Relaxed structures from a DFT study of CH3C(CH2)N adsorbed on Mo(110)

They can include metastable forms and reference structures, such as a clean host or a free molecule. Learned potentials proposed many of the starting structures, and made any amorphous part.

A slab (C3H5Mo64N), relaxed in rev-vdW-DF2 with the first 32 atoms held:
73
Lattice="10.9074 0 0 -3.6358 10.2836 0 0 0 25" pbc="T T F"
Mo 0 0 6
Mo 2.727 0 6
Mo 5.454 0 6
Mo 8.181 0 6
Mo -0.909 2.571 6
Mo 1.818 2.571 6
Mo 4.545 2.571 6
Mo 7.272 2.571 6
Mo -1.818 5.142 6
Mo 0.909 5.142 6
Mo 3.636 5.142 6
Mo 6.363 5.142 6
Mo -2.727 7.713 6
Mo 0 7.713 6
Mo 2.727 7.713 6
Mo 5.454 7.713 6
Mo 0.909 1.285 8.226
Mo 3.636 1.285 8.226
Mo 6.363 1.285 8.226
Mo 9.089 1.285 8.226
Mo 0 3.856 8.226
Mo 2.727 3.856 8.226
Mo 5.454 3.856 8.226
Mo 8.181 3.856 8.226
Mo -0.909 6.427 8.226
Mo 1.818 6.427 8.226
Mo 4.545 6.427 8.226
Mo 7.272 6.427 8.226
Mo -1.818 8.998 8.226
Mo 0.909 8.998 8.226
Mo 3.636 8.998 8.226
Mo 6.363 8.998 8.226
Mo 6.367 5.16 10.44
Mo 2.727 7.718 10.449
Mo -0.934 10.267 10.432
Mo 4.55 10.281 10.447
Mo 0.003 0 10.463
Mo 5.442 0.003 10.476
Mo -0.91 2.572 10.46
Mo 1.816 2.562 10.479
Mo 4.534 2.559 10.468
Mo 7.258 2.578 10.479
Mo 0.908 5.137 10.455
Mo 3.642 5.139 10.471
Mo 9.086 5.138 10.463
Mo -0.003 7.713 10.459
Mo 5.45 7.716 10.469
Mo 8.177 7.707 10.468
Mo 0.957 1.294 12.609
Mo 9.087 1.285 12.605
Mo -0.018 3.867 12.617
Mo 8.186 3.862 12.602
Mo -0.918 6.431 12.599
Mo 7.28 6.419 12.592
Mo 1.793 6.453 12.603
Mo 4.532 6.452 12.596
Mo -1.815 9.028 12.6
Mo 0.903 8.983 12.584
Mo 3.635 8.983 12.616
Mo 6.362 9.008 12.596
Mo 6.464 1.201 12.657
Mo 3.656 1.319 12.67
Mo 5.422 3.857 12.682
Mo 2.639 3.953 12.655
N 5.083 2.079 13.951
C 4.12 4.162 14.578
H 3.075 3.698 14.66
C 5.177 3.182 14.779
H 4.165 5.061 15.205
H 7.113 2.722 15.599
C 6.194 3.256 15.879
H 6.443 4.3 16.114
H 5.787 2.787 16.793

A slab (C3H5Mo64N), relaxed in rev-vdW-DF2 with the first 32 atoms held:
73
Lattice="10.9074 0 0 -3.6358 10.2836 0 0 0 25" pbc="T T F"
Mo 0 0 6
Mo 2.727 0 6
Mo 5.454 0 6
Mo 8.181 0 6
Mo -0.909 2.571 6
Mo 1.818 2.571 6
Mo 4.545 2.571 6
Mo 7.272 2.571 6
Mo -1.818 5.142 6
Mo 0.909 5.142 6
Mo 3.636 5.142 6
Mo 6.363 5.142 6
Mo -2.727 7.713 6
Mo 0 7.713 6
Mo 2.727 7.713 6
Mo 5.454 7.713 6
Mo 0.909 1.285 8.226
Mo 3.636 1.285 8.226
Mo 6.363 1.285 8.226
Mo 9.089 1.285 8.226
Mo 0 3.856 8.226
Mo 2.727 3.856 8.226
Mo 5.454 3.856 8.226
Mo 8.181 3.856 8.226
Mo -0.909 6.427 8.226
Mo 1.818 6.427 8.226
Mo 4.545 6.427 8.226
Mo 7.272 6.427 8.226
Mo -1.818 8.998 8.226
Mo 0.909 8.998 8.226
Mo 3.636 8.998 8.226
Mo 6.363 8.998 8.226
Mo 3.655 5.143 10.447
Mo 0.943 5.161 10.441
Mo 4.54 10.263 10.445
Mo 5.459 0.003 10.46
Mo 10 2.549 10.456
Mo 1.814 2.583 10.49
Mo 4.543 2.583 10.476
Mo 7.283 2.568 10.477
Mo 6.364 5.14 10.46
Mo 9.075 5.144 10.458
Mo -0.003 7.709 10.458
Mo 2.73 7.714 10.469
Mo 5.455 7.708 10.469
Mo 8.179 7.71 10.456
Mo -0.911 10.282 10.462
Mo 7.274 10.267 10.451
Mo 3.723 1.221 12.609
Mo 6.383 1.281 12.606
Mo 9.144 1.313 12.636
Mo 5.428 3.837 12.618
Mo -0.097 3.91 12.602
Mo 8.126 3.895 12.639
Mo 1.82 6.417 12.584
Mo 4.533 6.387 12.596
Mo 7.273 6.424 12.608
Mo -0.922 6.451 12.596
Mo -1.81 8.997 12.618
Mo 0.92 8.995 12.606
Mo 3.654 9.002 12.599
Mo 6.38 9.021 12.6
Mo 1.017 1.241 12.66
Mo 2.68 3.805 12.712
N 1.179 2.867 13.97
C 9.688 2.9 14.412
H 9.628 1.757 14.583
C 0.139 3.419 14.714
H 8.906 3.375 15.036
H 1.33 4.912 15.69
C 0.415 4.33 15.873
H -0.421 5.021 16.048
H 0.564 3.732 16.79

A slab (C3H5Mo64N), relaxed in rev-vdW-DF2 with the first 32 atoms held:
73
Lattice="10.9074 0 0 -3.6358 10.2836 0 0 0 25" pbc="T T F"
Mo 0 0 6
Mo 2.727 0 6
Mo 5.454 0 6
Mo 8.181 0 6
Mo -0.909 2.571 6
Mo 1.818 2.571 6
Mo 4.545 2.571 6
Mo 7.272 2.571 6
Mo -1.818 5.142 6
Mo 0.909 5.142 6
Mo 3.636 5.142 6
Mo 6.363 5.142 6
Mo -2.727 7.713 6
Mo 0 7.713 6
Mo 2.727 7.713 6
Mo 5.454 7.713 6
Mo 0.909 1.285 8.226
Mo 3.636 1.285 8.226
Mo 6.363 1.285 8.226
Mo 9.089 1.285 8.226
Mo 0 3.856 8.226
Mo 2.727 3.856 8.226
Mo 5.454 3.856 8.226
Mo 8.181 3.856 8.226
Mo -0.909 6.427 8.226
Mo 1.818 6.427 8.226
Mo 4.545 6.427 8.226
Mo 7.272 6.427 8.226
Mo -1.818 8.998 8.226
Mo 0.909 8.998 8.226
Mo 3.636 8.998 8.226
Mo 6.363 8.998 8.226
Mo 4.555 2.565 10.439
Mo 7.264 2.571 10.447
Mo 9.984 2.557 10.443
Mo 2.725 7.739 10.44
Mo 2.72 0 10.466
Mo 8.182 0.003 10.475
Mo 1.798 2.576 10.486
Mo -1.815 5.136 10.467
Mo 6.361 5.143 10.453
Mo 0.92 5.161 10.469
Mo 3.631 5.154 10.476
Mo -2.723 7.715 10.452
Mo 0.01 7.711 10.479
Mo 5.454 7.715 10.471
Mo -3.635 10.279 10.462
Mo 1.819 10.282 10.46
Mo 3.643 1.294 12.597
Mo 6.34 1.284 12.602
Mo 9.056 1.293 12.573
Mo 2.82 3.809 12.608
Mo 5.494 3.847 12.599
Mo 8.161 3.872 12.608
Mo 7.264 6.434 12.617
Mo -1.014 6.493 12.601
Mo 4.54 6.453 12.577
Mo 0.928 8.941 12.611
Mo -1.834 9.03 12.62
Mo 3.607 8.977 12.608
Mo 6.374 9.005 12.596
Mo 0.964 1.319 12.671
Mo -0.09 3.847 12.693
Mo 1.76 6.376 12.71
N 1.539 4.716 13.954
C 0.42 2.678 14.635
H 1.381 2.071 14.668
C 0.616 4.117 14.789
H -0.351 2.259 15.289
H -0.199 5.959 15.554
C -0.054 4.914 15.871
H -1.026 4.482 16.145
H 0.588 4.921 16.771

A slab (C3H5Mo64N), relaxed in rev-vdW-DF2 with the first 32 atoms held:
73
Lattice="10.9074 0 0 -3.6358 10.2836 0 0 0 25" pbc="T T F"
Mo 0 0 6
Mo 2.727 0 6
Mo 5.454 0 6
Mo 8.181 0 6
Mo -0.909 2.571 6
Mo 1.818 2.571 6
Mo 4.545 2.571 6
Mo 7.272 2.571 6
Mo -1.818 5.142 6
Mo 0.909 5.142 6
Mo 3.636 5.142 6
Mo 6.363 5.142 6
Mo -2.727 7.713 6
Mo 0 7.713 6
Mo 2.727 7.713 6
Mo 5.454 7.713 6
Mo 0.909 1.285 8.226
Mo 3.636 1.285 8.226
Mo 6.363 1.285 8.226
Mo 9.089 1.285 8.226
Mo 0 3.856 8.226
Mo 2.727 3.856 8.226
Mo 5.454 3.856 8.226
Mo 8.181 3.856 8.226
Mo -0.909 6.427 8.226
Mo 1.818 6.427 8.226
Mo 4.545 6.427 8.226
Mo 7.272 6.427 8.226
Mo -1.818 8.998 8.226
Mo 0.909 8.998 8.226
Mo 3.636 8.998 8.226
Mo 6.363 8.998 8.226
Mo 9.991 2.556 10.447
Mo 2.748 7.733 10.431
Mo 8.173 7.714 10.447
Mo -0.908 10.28 10.445
Mo 5.452 0 10.459
Mo 8.181 0.002 10.466
Mo 1.814 2.579 10.483
Mo 4.538 2.578 10.463
Mo 7.272 2.572 10.463
Mo -1.811 5.13 10.489
Mo 0.919 5.133 10.486
Mo 6.365 5.14 10.454
Mo 3.65 5.151 10.456
Mo 0.006 7.702 10.474
Mo 5.457 7.711 10.463
Mo -3.635 10.281 10.466
Mo 0.909 1.24 12.566
Mo 3.642 1.255 12.598
Mo 6.376 1.27 12.6
Mo 9.083 1.29 12.601
Mo 8.167 3.847 12.601
Mo 5.44 3.854 12.606
Mo 1.822 6.376 12.623
Mo 4.562 6.41 12.597
Mo 7.252 6.418 12.616
Mo -1.805 8.979 12.617
Mo 0.907 9.013 12.582
Mo 3.62 8.972 12.59
Mo 6.355 8.995 12.593
Mo -0.003 3.84 12.688
Mo 2.778 3.796 12.719
Mo -1.012 6.518 12.675
N 0.29 5.593 13.909
C 1.537 3.781 14.614
C 1.359 5.237 14.702
H 0.583 3.222 14.83
H 2.322 3.311 15.229
H 1.709 7.14 15.681
C 1.791 6.063 15.884
H 2.832 5.833 16.153
H 1.149 5.821 16.752
